Relaxed crystal structures

CuRe3Te4Br2 (P-1), relaxed in r2SCAN+rVV10:
{"group": "P-1", "cell": {"a": 9.263, "b": 9.93, "c": 6.989, "alpha": 113.88, "beta": 69.25, "gamma": 83.81}, "sites": [["Re", "2i", -0.0846, 0.0265, 0.3005], ["Re", "2i", 0.1453, 0.11, 0.0668], ["Re", "2i", 0.1496, -0.1897, -0.1009], ["Te", "2i", 0.2309, -0.0595, 0.2505], ["Te", "2i", 0.3912, -0.0947, -0.3512], ["Te", "2i", -0.0966, 0.3264, 0.4798], ["Te", "2i", -0.0887, -0.2691, 0.1453], ["Br", "2i", 0.3437, 0.2736, 0.1415], ["Br", "2i", 0.3343, -0.466, -0.2037], ["Cu", "2i", 0.4972, 0.343, 0.3775]]}

CuW3TeI5 (P-1), relaxed in r2SCAN+rVV10:
{"group": "P-1", "cell": {"a": 9.989, "b": 10.138, "c": 7.15, "alpha": 111.82, "beta": 70.24, "gamma": 82.65}, "sites": [["W", "2i", -0.0756, 0.0252, 0.291], ["W", "2i", 0.1372, 0.1023, 0.0603], ["W", "2i", 0.1349, -0.1811, -0.0822], ["Te", "2i", 0.2174, -0.0604, 0.2599], ["I", "2i", 0.3757, -0.1117, -0.3466], ["I", "2i", -0.0872, 0.3276, 0.4637], ["I", "2i", -0.09, -0.2691, 0.1644], ["I", "2i", 0.3496, 0.2655, 0.1208], ["I", "2i", 0.3296, -0.4646, -0.1824], ["Cu", "2i", 0.4589, 0.3833, 0.3984]]}

CuW3Te2I3 (P-1), relaxed in r2SCAN+rVV10:
{"group": "P-1", "cell": {"a": 7.181, "b": 7.16, "c": 9.838, "alpha": 98.72, "beta": 74.56, "gamma": 95.06}, "sites": [["W", "2i", 0.2143, -0.0379, 0.0663], ["W", "2i", 0.0997, 0.2414, -0.0339], ["W", "2i", -0.1363, 0.104, 0.1869], ["Te", "2i", -0.4661, -0.1132, 0.1691], ["Te", "2i", -0.273, 0.3926, 0.0893], ["I", "2i", -0.3409, 0.2623, 0.472], ["I", "2i", -0.0442, -0.1925, 0.3183], ["I", "2i", 0.1932, 0.3174, 0.2434], ["Cu", "2i", -0.3201, 0.6248, 0.4991]]}

CuW3Te2I3 (P-1), no spin, relaxed in r2SCAN+rVV10:
{"group": "P-1", "cell": {"a": 7.28, "b": 7.366, "c": 9.979, "alpha": 102.18, "beta": 71.23, "gamma": 93.53}, "sites": [["W", "2i", 0.2074, -0.0352, 0.063], ["W", "2i", 0.1039, 0.2308, -0.0395], ["W", "2i", -0.1428, 0.1242, 0.1887], ["Te", "2i", -0.4805, -0.0671, 0.183], ["Te", "2i", -0.2715, 0.4025, 0.0872], ["I", "2i", -0.3117, 0.3221, 0.4835], ["I", "2i", -0.0453, -0.1572, 0.3171], ["I", "2i", 0.1832, 0.3309, 0.2236], ["Cu", "2i", -0.3898, 0.6852, 0.2991]]}

CuW3TeI5 (P-1), relaxed in r2SCAN:
{"group": "P-1", "cell": {"a": 10.249, "b": 10.421, "c": 7.213, "alpha": 112.44, "beta": 70.59, "gamma": 85.1}, "sites": [["W", "2i", -0.0727, 0.0222, 0.287], ["W", "2i", 0.135, 0.1029, 0.0637], ["W", "2i", 0.1266, -0.1723, -0.079], ["Te", "2i", 0.2082, -0.0531, 0.2657], ["I", "2i", 0.3594, -0.1015, -0.3319], ["I", "2i", -0.0756, 0.3166, 0.4591], ["I", "2i", -0.0913, -0.2654, 0.157], ["I", "2i", 0.3535, 0.2633, 0.1179], ["I", "2i", 0.3149, -0.4448, -0.1869], ["Cu", "2i", 0.4366, 0.4175, 0.4019]]}

CuW3TeI5 (P-1), relaxed in r2SCAN+rVV10:
{"group": "P-1", "cell": {"a": 9.811, "b": 9.787, "c": 7.32, "alpha": 76.55, "beta": 71.32, "gamma": 107.84}, "sites": [["W", "2i", -0.0764, -0.0163, 0.277], ["W", "2i", 0.1661, 0.1895, -0.0675], ["W", "2i", 0.1238, -0.1051, 0.0529], ["Te", "2i", 0.2285, 0.0628, 0.2767], ["I", "2i", 0.388, 0.1028, -0.3133], ["I", "2i", -0.0424, 0.2904, 0.1753], ["I", "2i", -0.128, -0.3268, 0.4224], ["I", "2i", 0.4147, 0.5047, -0.2284], ["I", "2i", 0.2923, -0.2815, 0.157], ["Cu", "2i", 0.4556, 0.3248, 0.0435]]}

CuW3TeI5 (P-1), relaxed in r2SCAN+rVV10:
{"group": "P-1", "cell": {"a": 9.752, "b": 10.321, "c": 7.267, "alpha": 112.45, "beta": 69.1, "gamma": 82.4}, "sites": [["W", "2i", -0.0818, 0.0257, 0.2896], ["W", "2i", 0.1395, 0.1013, 0.0553], ["W", "2i", 0.146, -0.1805, -0.0957], ["I", "2i", 0.2288, -0.0616, 0.2514], ["Te", "2i", 0.3825, -0.0969, -0.3518], ["I", "2i", -0.1035, 0.3245, 0.4739], ["I", "2i", -0.0902, -0.2652, 0.1602], ["I", "2i", 0.3387, 0.2715, 0.1485], ["I", "2i", 0.3369, -0.4705, -0.191], ["Cu", "2i", 0.5059, 0.342, 0.3832]]}
